Relaxed structures from a DFT study of interstitial F next to interstitial O in SiC (P63mc)

They can include metastable forms and reference structures, such as a clean host or a free molecule. Learned potentials proposed many of the starting structures, and made any amorphous part.

A periodic cell (C80FOSi80, charge +1), relaxed in HSE06:
162
Lattice="-6.1457 10.6446 0 7.6821 -2.6612 -10.0564 -12.2914 -5.3223 0" pbc="T T T"
Si -7.696 2.648 -10.055
Si -0.007 5.328 -10.051
Si 3.058 5.318 -10.051
Si -6.203 -0.067 -10.039
Si -3.072 -0.048 -10.044
Si 0.045 -0.05 -10.03
Si 1.544 2.656 -10.047
Si -4.795 2.479 -9.88
Si -1.354 2.486 -9.875
C -6.146 -5.321 -8.178
C -3.069 -5.323 -8.179
C -7.692 -2.666 -8.175
C -4.611 -2.657 -8.182
C -1.529 -2.663 -8.178
C 1.542 -2.669 -8.173
C 4.611 -2.663 -8.181
C -9.228 -0.003 -8.165
C -6.173 -0.015 -8.157
C -3.068 -0.007 -8.165
C 3.072 -0.003 -8.171
C -10.759 2.66 -8.177
C -7.69 2.651 -8.17
C 1.538 2.655 -8.159
C -6.14 5.318 -8.18
C -3.069 5.277 -8.235
C -0.003 5.321 -8.171
C 0.021 -0.017 -8.145
C -4.653 2.619 -8.064
C -1.492 2.621 -8.058
Si -4.61 -6.21 -7.554
Si -6.151 -3.544 -7.561
Si -3.07 -3.544 -7.564
Si -4.619 -0.882 -7.556
Si 4.605 -0.888 -7.553
Si -7.68 4.429 -7.556
Si -3.069 7.092 -7.552
Si 0.001 -3.552 -7.544
Si -7.7 -0.9 -7.53
Si -1.528 -0.895 -7.534
Si 1.55 -0.899 -7.524
Si -6.192 1.744 -7.484
Si -3.072 1.748 -7.497
Si 0.042 1.743 -7.472
Si -9.231 1.772 -7.537
Si 3.076 1.768 -7.535
Si -4.625 4.423 -7.54
Si -1.518 4.425 -7.535
Si 1.534 4.431 -7.533
Si 0.001 7.099 -7.541
C -7.696 -6.216 -5.673
C -6.149 -3.531 -5.678
C -3.072 -3.53 -5.681
C -4.613 -0.85 -5.68
C -12.291 1.779 -5.651
C -10.756 4.444 -5.667
C -7.669 4.432 -5.674
C -4.606 4.439 -5.654
C -1.538 4.44 -5.651
C -6.147 7.096 -5.654
C -3.075 7.084 -5.666
C -9.217 -3.55 -5.644
C -10.759 -0.887 -5.644
C -7.692 -0.886 -5.642
C -1.534 -0.882 -5.644
C 1.541 -0.894 -5.638
C -9.227 1.78 -5.645
C -6.165 1.773 -5.62
C -3.071 1.779 -5.627
C 0.018 1.764 -5.606
Si -6.169 -5.315 -5.09
Si -4.61 -2.615 -5.109
Si -9.197 5.332 -5.091
Si -9.218 -5.324 -5.024
Si -10.744 -2.659 -5.009
Si -7.684 -2.659 -5.03
Si -1.536 -2.657 -5.035
Si -12.292 0.006 -5.025
Si -9.225 0.006 -5.023
Si -6.155 0.005 -5.027
Si -3.071 0.01 -5.03
Si 0.008 -0.009 -5.009
Si -10.758 2.674 -5.023
Si -7.692 2.667 -5.024
Si -4.615 2.664 -5.023
Si -1.528 2.665 -5.019
Si -6.145 5.324 -5.031
Si -3.073 5.319 -5.025
Si -4.609 7.977 -5.03
Si -1.541 7.981 -5.041
C -4.608 -2.569 -3.242
C -13.845 2.658 -3.156
C -12.331 5.356 -3.224
C -9.182 5.359 -3.224
C -9.218 -5.322 -3.136
C -10.748 -2.655 -3.131
C -7.683 -2.651 -3.137
C -12.292 0.008 -3.142
C -9.22 0.01 -3.138
C -6.147 0.023 -3.148
C -3.067 0.027 -3.15
C 0.004 0 -3.131
C -10.758 2.68 -3.127
C -7.677 2.672 -3.145
C -4.609 2.673 -3.142
C -1.53 2.674 -3.14
C -6.148 5.327 -3.141
C -3.077 5.323 -3.144
C -7.68 7.994 -3.142
C -4.613 7.98 -3.145
Si -10.756 6.3 -2.814
Si -10.751 -4.433 -2.51
Si -7.682 -4.428 -2.524
Si -12.285 -1.766 -2.512
Si -9.217 -1.765 -2.509
Si -6.155 -1.737 -2.545
Si -3.058 -1.734 -2.547
Si -13.835 0.883 -2.516
Si -10.756 0.896 -2.513
Si -7.683 0.9 -2.516
Si -4.608 0.903 -2.518
Si -1.526 0.903 -2.517
Si -15.373 3.545 -2.514
Si -12.329 3.548 -2.519
Si -9.19 3.556 -2.514
Si -6.143 3.554 -2.51
Si -3.071 3.552 -2.513
Si -7.683 6.219 -2.525
Si -4.611 6.209 -2.514
Si -6.143 8.873 -2.511
F -10.759 4.851 -1.539
O -10.749 6.848 -1.037
C -10.75 -4.439 -0.622
C -12.282 -1.774 -0.624
C -9.206 -1.786 -0.622
C -6.168 -1.711 -0.644
C -3.039 -1.697 -0.644
C -13.85 0.849 -0.626
C -10.753 0.862 -0.624
C -7.676 0.876 -0.626
C -4.605 0.901 -0.625
C -1.516 0.912 -0.628
C -12.37 3.443 -0.589
C -15.381 3.536 -0.622
C -9.147 3.454 -0.586
C -6.139 3.547 -0.617
C -3.072 3.542 -0.624
C -13.803 6.193 -0.611
C -7.709 6.201 -0.609
C -4.618 6.207 -0.622
C -6.155 8.865 -0.621
C -10.756 5.645 -0.358
Si -10.75 -2.664 -0.005
Si -7.67 -2.662 -0.001
Si -13.818 -2.649 -0.005
Si -12.296 -0.009 -0.008
Si -9.212 -0.011 -0.004
Si -6.153 0.038 -0.001
Si 0.001 -0.001 -0.003
Si -3.045 0.057 -0.006
Si -4.603 2.668 0.001
Si -3.088 5.305 -0.002
Si -10.748 8.254 -0.02

A periodic cell (C80FOSi80, charge -1), relaxed in HSE06:
162
Lattice="-6.1457 10.6446 0 7.6821 -2.6612 -10.0564 -12.2914 -5.3223 0" pbc="T T T"
Si 1.545 -2.668 -10.051
Si -6.179 -0.025 -10.043
Si 0.028 -0.025 -10.033
Si -4.658 2.598 -9.929
Si -1.488 2.6 -9.926
Si -3.071 5.363 -9.933
C -6.146 -5.32 -8.192
C -3.064 -5.324 -8.193
C -7.694 -2.659 -8.187
C -4.608 -2.651 -8.198
C -1.525 -2.656 -8.187
C 1.542 -2.654 -8.158
C 4.608 -2.657 -8.173
C -9.228 -0.002 -8.171
C -6.17 -0.004 -8.164
C -3.066 0.004 -8.172
C 3.068 0.004 -8.177
C -10.758 2.657 -8.183
C -7.682 2.652 -8.184
C 1.531 2.66 -8.164
C -6.131 5.322 -8.181
C -0.009 5.32 -8.166
C 0.013 -0.004 -8.146
C -4.638 2.64 -8.07
C -1.509 2.643 -8.066
C -3.071 5.385 -8.055
Si -4.607 -6.211 -7.569
Si -6.151 -3.539 -7.582
Si -3.065 -3.54 -7.583
Si -4.614 -0.868 -7.572
Si 4.602 -0.887 -7.568
Si -7.666 4.427 -7.572
Si 0.005 -3.548 -7.544
Si -7.694 -0.892 -7.538
Si -1.533 -0.887 -7.54
Si 1.539 -0.888 -7.528
Si -9.222 1.775 -7.549
Si -6.17 1.76 -7.5
Si -3.073 1.764 -7.499
Si 0.018 1.761 -7.491
Si 3.071 1.774 -7.545
Si -4.605 4.445 -7.505
Si -1.54 4.446 -7.501
Si 1.528 4.436 -7.537
Si -3.071 7.132 -7.485
Si -0.006 7.099 -7.544
C -7.707 -6.217 -5.697
C -9.217 -3.547 -5.651
C -6.152 -3.531 -5.713
C -3.066 -3.532 -5.713
C -4.612 -0.843 -5.706
C -12.298 1.778 -5.655
C -9.22 1.776 -5.66
C -10.755 4.439 -5.69
C -7.656 4.422 -5.699
C -10.757 -0.885 -5.645
C -7.688 -0.887 -5.65
C -1.538 -0.882 -5.648
C 1.533 -0.885 -5.639
C -6.163 1.771 -5.623
C -3.072 1.777 -5.619
C 0.013 1.77 -5.613
C -4.609 4.44 -5.622
C -1.533 4.441 -5.618
C -6.146 7.098 -5.649
C -3.074 7.12 -5.608
Si -6.181 -5.317 -5.127
Si -4.609 -2.614 -5.141
Si -9.18 5.326 -5.128
Si -10.746 -2.658 -5.015
Si -7.675 -2.66 -5.036
Si -1.543 -2.659 -5.036
Si -12.29 0.008 -5.017
Si -9.218 0.005 -5.026
Si -6.149 0.001 -5.025
Si -3.077 0.003 -5.025
Si 0 -0.003 -5.013
Si 3.072 0 -5.03
Si -13.825 2.675 -5.013
Si -10.757 2.664 -5.039
Si -7.69 2.666 -5.018
Si -4.617 2.662 -5.012
Si -1.532 2.664 -5.01
Si -6.147 5.323 -5.024
Si -3.073 5.334 -5.011
Si -4.615 7.99 -5.01
C -4.608 -2.598 -3.326
C -12.379 5.342 -3.3
C -9.13 5.343 -3.301
C -10.754 2.634 -3.171
C -9.226 -5.323 -3.144
C -10.747 -2.658 -3.135
C -7.676 -2.654 -3.146
C -12.291 0 -3.136
C -9.212 0 -3.143
C -6.145 0.001 -3.141
C -3.076 0 -3.14
C -0.004 -0.001 -3.132
C -13.82 2.672 -3.134
C -7.691 2.671 -3.138
C -4.612 2.663 -3.132
C -1.535 2.661 -3.13
C -6.144 5.324 -3.138
C -3.072 5.327 -3.13
C -7.687 7.992 -3.145
C -4.619 7.986 -3.131
Si -10.754 6.191 -2.869
Si -10.755 -4.438 -2.515
Si -7.676 -4.431 -2.541
Si -12.288 -1.773 -2.514
Si -9.205 -1.771 -2.515
Si -6.113 -1.785 -2.534
Si -3.103 -1.788 -2.534
Si -13.826 0.899 -2.513
Si -10.749 0.889 -2.525
Si -7.676 0.897 -2.515
Si -4.611 0.886 -2.511
Si -1.542 0.884 -2.512
Si -15.362 3.545 -2.515
Si -6.155 3.548 -2.51
Si -12.265 3.592 -2.506
Si -9.242 3.592 -2.508
Si -3.074 3.55 -2.51
Si -7.689 6.215 -2.537
Si -4.613 6.209 -2.511
Si -6.156 8.87 -2.507
F -10.754 4.664 -1.809
O -10.754 6.829 -1.375
C -10.75 -4.443 -0.627
C -12.285 -1.777 -0.628
C -9.203 -1.782 -0.627
C -6.125 -1.771 -0.614
C -13.841 0.872 -0.624
C -10.747 0.881 -0.632
C -7.664 0.875 -0.621
C -4.606 0.888 -0.619
C -1.535 0.885 -0.624
C -15.381 3.539 -0.625
C -12.349 3.504 -0.579
C -9.157 3.508 -0.58
C -6.139 3.545 -0.618
C -3.073 3.543 -0.624
C -13.801 6.194 -0.63
C -7.71 6.198 -0.624
C -4.623 6.206 -0.621
C -9.232 8.876 -0.613
C -6.161 8.862 -0.619
C -10.755 6.191 -0.112
Si -10.745 -2.665 -0.016
Si -7.656 -2.667 -0.012
Si -12.289 0.002 -0.019
Si -9.207 -0.002 -0.013
Si -3.073 -0.003 -0.001
Si -10.75 2.656 -0.002
Si -4.609 2.66 -0.004
Si -1.533 2.66 -0.014
Si -15.356 5.312 -0.013
Si -6.16 5.318 0
Si -3.085 5.316 -0.01
Si -7.706 7.977 -0.001
Si -4.624 7.98 -0.001
Si -6.148 10.637 -0.007

A periodic cell (C80FOSi80, charge +1), relaxed in DD-r2SCAN (15.1% exact exchange):
162
Lattice="-6.1389 10.6329 0 7.6736 -2.6582 -10.0476 -12.2778 -5.3164 0" pbc="T T T"
Si -6.196 -0.067 -10.03
Si -3.07 -0.049 -10.035
Si 0.043 -0.049 -10.022
Si -7.689 2.644 -10.045
Si 1.542 2.652 -10.038
Si -0.009 5.322 -10.042
Si 3.054 5.311 -10.042
Si -4.79 2.477 -9.871
Si -1.353 2.484 -9.867
C -6.14 -5.316 -8.172
C -3.067 -5.318 -8.173
C -7.684 -2.663 -8.168
C -4.607 -2.655 -8.176
C -1.528 -2.66 -8.172
C 1.54 -2.666 -8.166
C 4.606 -2.66 -8.174
C -9.218 -0.004 -8.158
C -3.066 -0.008 -8.158
C 3.068 -0.003 -8.164
C -7.682 2.648 -8.163
C -10.747 2.656 -8.17
C 1.536 2.651 -8.152
C -6.133 5.312 -8.173
C -3.066 5.271 -8.229
C -0.003 5.315 -8.164
C -6.167 -0.016 -8.15
C 0.02 -0.018 -8.138
C -4.649 2.615 -8.059
C -1.491 2.617 -8.053
Si -6.145 -3.54 -7.554
Si -3.068 -3.541 -7.557
Si -4.605 -6.203 -7.548
Si 0 -3.548 -7.537
Si -7.692 -0.899 -7.524
Si -4.615 -0.882 -7.548
Si -1.527 -0.895 -7.527
Si 1.548 -0.898 -7.517
Si 4.6 -0.887 -7.546
Si -6.185 1.742 -7.478
Si -3.07 1.745 -7.49
Si 0.041 1.74 -7.466
Si -9.221 1.769 -7.531
Si 3.073 1.765 -7.529
Si -7.673 4.423 -7.549
Si -4.62 4.417 -7.534
Si -1.517 4.419 -7.529
Si 1.532 4.426 -7.526
Si -3.067 7.085 -7.545
Si 0.001 7.091 -7.535
C -7.688 -6.21 -5.668
C -6.143 -3.528 -5.674
C -3.069 -3.527 -5.676
C -4.608 -0.851 -5.674
C -10.745 4.439 -5.662
C -7.662 4.426 -5.669
C -3.072 7.075 -5.661
C -9.208 -3.547 -5.639
C -10.748 -0.887 -5.639
C -7.684 -0.886 -5.637
C -1.533 -0.882 -5.639
C 1.539 -0.894 -5.634
C -12.279 1.777 -5.646
C -9.217 1.777 -5.641
C -6.158 1.77 -5.616
C -3.068 1.776 -5.623
C 0.017 1.762 -5.602
C -4.601 4.433 -5.65
C -1.538 4.435 -5.646
C -6.141 7.088 -5.649
Si -6.163 -5.309 -5.084
Si -4.606 -2.614 -5.102
Si -9.187 5.326 -5.085
Si -10.733 -2.656 -5.005
Si -7.676 -2.656 -5.026
Si -1.535 -2.655 -5.031
Si -12.279 0.006 -5.021
Si -9.215 0.005 -5.018
Si -6.149 0.005 -5.022
Si -3.068 0.009 -5.025
Si 0.007 -0.009 -5.005
Si 3.07 -0.003 -5.019
Si -10.747 2.671 -5.019
Si -7.683 2.663 -5.02
Si -4.61 2.66 -5.018
Si -1.527 2.661 -5.014
Si -6.139 5.318 -5.027
Si -3.07 5.313 -5.021
Si -4.605 7.968 -5.025
Si -1.54 7.972 -5.036
C -4.603 -2.572 -3.238
C -13.831 2.654 -3.153
C -12.318 5.349 -3.222
C -9.172 5.352 -3.222
C -9.209 -5.316 -3.133
C -10.737 -2.653 -3.128
C -7.675 -2.648 -3.135
C -12.279 0.007 -3.139
C -9.21 0.009 -3.135
C -6.141 0.022 -3.146
C -3.065 0.026 -3.147
C 0.003 0 -3.129
C -10.747 2.677 -3.125
C -7.669 2.667 -3.143
C -4.605 2.669 -3.14
C -1.529 2.67 -3.137
C -6.142 5.32 -3.138
C -3.075 5.317 -3.142
C -7.672 7.985 -3.139
C -4.609 7.971 -3.142
Si -10.744 6.289 -2.803
Si -10.74 -4.429 -2.508
Si -7.673 -4.424 -2.522
Si -12.272 -1.765 -2.51
Si -9.207 -1.764 -2.507
Si -6.149 -1.737 -2.543
Si -3.055 -1.734 -2.545
Si -13.82 0.882 -2.514
Si -10.745 0.894 -2.511
Si -7.675 0.897 -2.514
Si -4.603 0.902 -2.515
Si -1.525 0.901 -2.514
Si -15.356 3.54 -2.512
Si -12.316 3.543 -2.518
Si -6.137 3.549 -2.508
Si -3.068 3.548 -2.511
Si -9.18 3.55 -2.512
Si -7.676 6.211 -2.523
Si -4.607 6.202 -2.512
Si -6.137 8.862 -2.509
F -10.748 4.853 -1.543
O -10.737 6.844 -1.032
C -10.739 -4.435 -0.621
C -12.269 -1.773 -0.624
C -9.196 -1.784 -0.621
C -6.161 -1.708 -0.642
C -3.037 -1.695 -0.643
C -13.835 0.848 -0.625
C -10.742 0.861 -0.624
C -7.669 0.875 -0.625
C -4.601 0.9 -0.624
C -1.515 0.91 -0.628
C -12.356 3.44 -0.589
C -15.364 3.531 -0.621
C -9.139 3.451 -0.586
C -6.133 3.542 -0.616
C -3.069 3.538 -0.624
C -13.788 6.186 -0.611
C -7.702 6.193 -0.609
C -4.613 6.199 -0.621
C -6.149 8.854 -0.621
C -10.745 5.642 -0.349
Si -10.739 -2.662 -0.004
Si -7.662 -2.659 0
Si -13.803 -2.646 -0.005
Si -12.283 -0.01 -0.007
Si -9.202 -0.012 -0.004
Si -6.147 0.038 -0.001
Si 0.001 -0.001 -0.003
Si -3.043 0.057 -0.006
Si -4.598 2.665 0.001
Si -3.085 5.299 -0.002
Si -10.737 8.245 -0.021

A periodic cell (C80FOSi80, charge -1), relaxed in DD-r2SCAN (15.1% exact exchange):
162
Lattice="-6.1389 10.6329 0 7.6736 -2.6582 -10.0476 -12.2778 -5.3164 0" pbc="T T T"
Si 1.543 -2.667 -10.041
Si -6.171 -0.026 -10.033
Si -3.064 -0.007 -10.046
Si 0.027 -0.026 -10.023
Si 1.521 2.653 -10.047
Si -4.654 2.593 -9.917
Si -1.485 2.595 -9.915
Si -3.067 5.35 -9.931
C -6.139 -5.315 -8.184
C -3.061 -5.319 -8.185
C -7.685 -2.657 -8.178
C -1.523 -2.655 -8.179
C 1.54 -2.652 -8.15
C 4.603 -2.655 -8.165
C -4.603 -2.649 -8.19
C -9.217 -0.003 -8.163
C -6.163 -0.005 -8.155
C -3.063 0.003 -8.163
C 3.065 0.002 -8.169
C -7.674 2.649 -8.175
C -10.746 2.653 -8.174
C 1.53 2.656 -8.155
C -6.124 5.315 -8.172
C -0.009 5.313 -8.158
C 0.014 -0.006 -8.138
C -4.633 2.636 -8.061
C -1.507 2.639 -8.058
C -3.067 5.376 -8.051
Si -4.602 -6.205 -7.561
Si -6.144 -3.536 -7.574
Si -3.061 -3.537 -7.575
Si -4.609 -0.869 -7.562
Si 4.597 -0.888 -7.559
Si -7.657 4.421 -7.563
Si 0.005 -3.545 -7.536
Si -7.685 -0.892 -7.53
Si -1.531 -0.887 -7.532
Si 1.537 -0.889 -7.52
Si -9.212 1.772 -7.54
Si -6.163 1.757 -7.491
Si -3.07 1.761 -7.49
Si 0.018 1.758 -7.483
Si 3.068 1.771 -7.537
Si -4.599 4.439 -7.497
Si -1.538 4.44 -7.493
Si 1.527 4.43 -7.53
Si -3.068 7.12 -7.48
Si -0.006 7.09 -7.536
C -7.698 -6.211 -5.69
C -6.145 -3.528 -5.706
C -3.063 -3.528 -5.707
C -4.607 -0.844 -5.698
C -9.21 1.774 -5.654
C -10.743 4.433 -5.683
C -7.648 4.417 -5.692
C -9.207 -3.544 -5.645
C -10.746 -0.885 -5.639
C -7.68 -0.886 -5.644
C -1.536 -0.882 -5.641
C 1.532 -0.886 -5.633
C -12.284 1.775 -5.649
C -6.156 1.769 -5.617
C -3.068 1.775 -5.613
C 0.013 1.767 -5.607
C -4.604 4.434 -5.616
C -1.532 4.435 -5.612
C -6.139 7.089 -5.643
C -3.071 7.11 -5.603
Si -6.174 -5.312 -5.119
Si -4.604 -2.613 -5.132
Si -9.17 5.32 -5.12
Si -10.734 -2.656 -5.009
Si -7.667 -2.658 -5.031
Si -1.541 -2.657 -5.031
Si -12.277 0.007 -5.011
Si -9.208 0.004 -5.021
Si -6.142 0 -5.02
Si -3.074 0.002 -5.019
Si 0 -0.004 -5.007
Si 3.069 -0.002 -5.025
Si -13.81 2.67 -5.008
Si -10.745 2.66 -5.033
Si -7.682 2.663 -5.012
Si -4.612 2.658 -5.006
Si -1.53 2.66 -5.004
Si -6.14 5.316 -5.019
Si -3.069 5.327 -5.005
Si -4.609 7.98 -5.005
C -4.603 -2.597 -3.32
C -12.365 5.338 -3.296
C -9.12 5.339 -3.296
C -10.742 2.63 -3.168
C -9.215 -5.317 -3.14
C -10.735 -2.656 -3.132
C -7.668 -2.652 -3.143
C -12.277 -0.001 -3.132
C -9.202 -0.001 -3.139
C -6.138 0.001 -3.138
C -3.072 0 -3.137
C -0.004 -0.002 -3.129
C -13.805 2.668 -3.131
C -7.682 2.667 -3.134
C -4.607 2.66 -3.128
C -1.533 2.658 -3.126
C -6.137 5.317 -3.134
C -3.069 5.32 -3.126
C -7.678 7.983 -3.142
C -4.614 7.976 -3.128
Si -10.742 6.182 -2.859
Si -10.742 -4.434 -2.512
Si -7.667 -4.427 -2.538
Si -12.274 -1.771 -2.51
Si -9.195 -1.769 -2.512
Si -6.107 -1.783 -2.532
Si -3.098 -1.785 -2.532
Si -13.81 0.898 -2.509
Si -10.737 0.888 -2.522
Si -7.668 0.895 -2.511
Si -4.606 0.884 -2.508
Si -1.54 0.882 -2.508
Si -15.344 3.54 -2.511
Si -6.148 3.543 -2.507
Si -3.071 3.545 -2.507
Si -12.251 3.588 -2.503
Si -9.232 3.588 -2.504
Si -7.681 6.208 -2.534
Si -4.608 6.201 -2.507
Si -6.148 8.859 -2.504
F -10.742 4.66 -1.811
O -10.742 6.819 -1.369
C -10.738 -4.438 -0.625
C -12.272 -1.776 -0.626
C -9.193 -1.78 -0.625
C -6.119 -1.77 -0.613
C -13.825 0.87 -0.622
C -10.735 0.879 -0.63
C -7.656 0.873 -0.619
C -4.601 0.886 -0.618
C -1.534 0.883 -0.622
C -15.363 3.534 -0.623
C -12.335 3.499 -0.577
C -9.148 3.502 -0.578
C -6.132 3.54 -0.616
C -3.07 3.539 -0.622
C -13.786 6.186 -0.628
C -7.702 6.19 -0.622
C -4.617 6.198 -0.62
C -9.221 8.865 -0.612
C -6.153 8.851 -0.617
C -10.743 6.176 -0.103
Si -10.733 -2.663 -0.014
Si -7.647 -2.665 -0.01
Si -12.276 0.001 -0.018
Si -9.196 -0.003 -0.012
Si -3.069 -0.005 0.001
Si -4.603 2.656 -0.003
Si -1.532 2.656 -0.012
Si -15.339 5.306 -0.011
Si -3.081 5.309 -0.008
Si -7.697 7.968 0
Si -4.619 7.97 0
Si -6.141 10.625 -0.006

A periodic cell (C80FOSi80, charge +1), relaxed in r2SCAN:
162
Lattice="-6.1558 10.6621 0 7.6947 -2.6655 -10.0771 -12.3115 -5.3311 0" pbc="T T T"
Si -6.213 -0.067 -10.059
Si -3.078 -0.049 -10.064
Si 0.043 -0.049 -10.051
Si 3.084 0.007 -10.076
Si -7.71 2.651 -10.075
Si 1.546 2.66 -10.068
Si -0.009 5.337 -10.072
Si 3.062 5.326 -10.072
Si -4.803 2.484 -9.901
Si -1.357 2.491 -9.896
C -3.075 5.287 -8.252
C -6.157 -5.33 -8.196
C -3.075 -5.333 -8.197
C -7.705 -2.671 -8.193
C -4.619 -2.663 -8.2
C -1.532 -2.668 -8.196
C 1.544 -2.672 -8.19
C 4.618 -2.667 -8.198
C -9.244 -0.004 -8.183
C -6.184 -0.016 -8.174
C -3.074 -0.008 -8.182
C 0.02 -0.018 -8.162
C 3.077 -0.003 -8.189
C -10.777 2.664 -8.194
C -7.704 2.655 -8.187
C 1.54 2.659 -8.176
C -6.15 5.327 -8.197
C -0.003 5.329 -8.188
C -4.662 2.622 -8.082
C -1.495 2.625 -8.077
Si -4.618 -6.22 -7.57
Si -6.161 -3.55 -7.577
Si -3.076 -3.55 -7.58
Si 0 -3.558 -7.559
Si -4.628 -0.885 -7.57
Si 4.612 -0.889 -7.568
Si -9.247 1.774 -7.553
Si 3.081 1.77 -7.551
Si -7.694 4.435 -7.572
Si -4.633 4.429 -7.556
Si -1.522 4.431 -7.551
Si -3.075 7.106 -7.567
Si 0.001 7.11 -7.557
Si -7.713 -0.902 -7.546
Si -1.531 -0.897 -7.549
Si 1.552 -0.9 -7.539
Si -6.202 1.746 -7.5
Si -3.078 1.75 -7.512
Si 0.041 1.745 -7.488
Si 1.537 4.438 -7.549
C -7.709 -6.227 -5.685
C -9.233 -3.557 -5.656
C -6.16 -3.538 -5.691
C -3.077 -3.537 -5.694
C -10.778 -0.889 -5.655
C -7.706 -0.888 -5.654
C -4.621 -0.854 -5.69
C -1.537 -0.885 -5.656
C 1.543 -0.896 -5.65
C -12.312 1.781 -5.663
C -9.242 1.782 -5.657
C -7.683 4.438 -5.686
C -4.614 4.445 -5.667
C -1.542 4.447 -5.663
C -10.774 4.451 -5.68
C -6.158 7.107 -5.666
C -3.081 7.095 -5.678
C -6.175 1.774 -5.632
C -3.077 1.781 -5.64
C 0.017 1.767 -5.619
Si -6.18 -5.324 -5.1
Si -4.618 -2.622 -5.116
Si -9.212 5.34 -5.101
Si -1.544 7.994 -5.051
Si -10.763 -2.664 -5.02
Si -7.697 -2.663 -5.04
Si -1.539 -2.662 -5.045
Si -12.312 0.006 -5.036
Si -9.24 0.005 -5.033
Si -6.166 0.004 -5.037
Si -3.076 0.008 -5.039
Si 0.007 -0.009 -5.019
Si 3.078 -0.003 -5.034
Si -10.777 2.678 -5.034
Si -7.704 2.67 -5.035
Si -4.623 2.667 -5.033
Si -1.532 2.668 -5.029
Si -6.156 5.332 -5.042
Si -3.079 5.327 -5.036
Si -4.618 7.99 -5.039
C -4.616 -2.579 -3.247
C -6.158 0.021 -3.155
C -3.073 0.026 -3.156
C -13.869 2.661 -3.163
C -7.689 2.674 -3.152
C -3.083 5.331 -3.152
C -12.353 5.364 -3.234
C -9.197 5.366 -3.233
C -4.622 7.993 -3.152
C -9.234 -5.331 -3.143
C -10.766 -2.661 -3.138
C -7.696 -2.656 -3.144
C -12.313 0.007 -3.149
C -9.235 0.009 -3.145
C 0.003 0 -3.138
C -10.776 2.684 -3.135
C -4.617 2.676 -3.149
C -1.534 2.677 -3.147
C -6.159 5.334 -3.148
C -7.693 8.007 -3.149
Si -10.774 6.304 -2.815
Si -3.064 -1.739 -2.552
Si -10.769 -4.441 -2.516
Si -7.694 -4.436 -2.53
Si -12.306 -1.77 -2.517
Si -9.232 -1.769 -2.514
Si -6.166 -1.742 -2.55
Si -13.859 0.884 -2.521
Si -10.775 0.896 -2.519
Si -7.696 0.9 -2.521
Si -4.616 0.904 -2.523
Si -1.53 0.904 -2.522
Si -15.399 3.55 -2.519
Si -12.351 3.551 -2.526
Si -9.204 3.559 -2.52
Si -6.153 3.559 -2.515
Si -3.076 3.557 -2.518
Si -7.697 6.228 -2.531
Si -4.62 6.219 -2.519
Si -6.154 8.887 -2.516
F -10.778 4.865 -1.552
O -10.767 6.866 -1.033
C -10.769 -4.447 -0.623
C -12.302 -1.778 -0.626
C -9.221 -1.789 -0.623
C -6.178 -1.712 -0.644
C -3.045 -1.698 -0.645
C -13.873 0.851 -0.627
C -10.771 0.864 -0.626
C -7.69 0.878 -0.627
C -4.613 0.903 -0.626
C -1.519 0.913 -0.63
C -12.391 3.449 -0.59
C -15.406 3.541 -0.623
C -9.163 3.461 -0.588
C -3.077 3.548 -0.626
C -6.149 3.552 -0.618
C -13.826 6.203 -0.613
C -7.723 6.211 -0.611
C -4.626 6.216 -0.623
C -6.166 8.879 -0.623
C -10.774 5.66 -0.342
Si -13.841 -2.653 -0.005
Si -10.768 -2.669 -0.004
Si -7.683 -2.666 0
Si -12.317 -0.01 -0.007
Si -9.227 -0.012 -0.004
Si -6.164 0.039 -0.001
Si 0.001 -0.001 -0.002
Si -3.051 0.058 -0.006
Si -3.093 5.313 -0.002
Si -10.766 8.271 -0.018
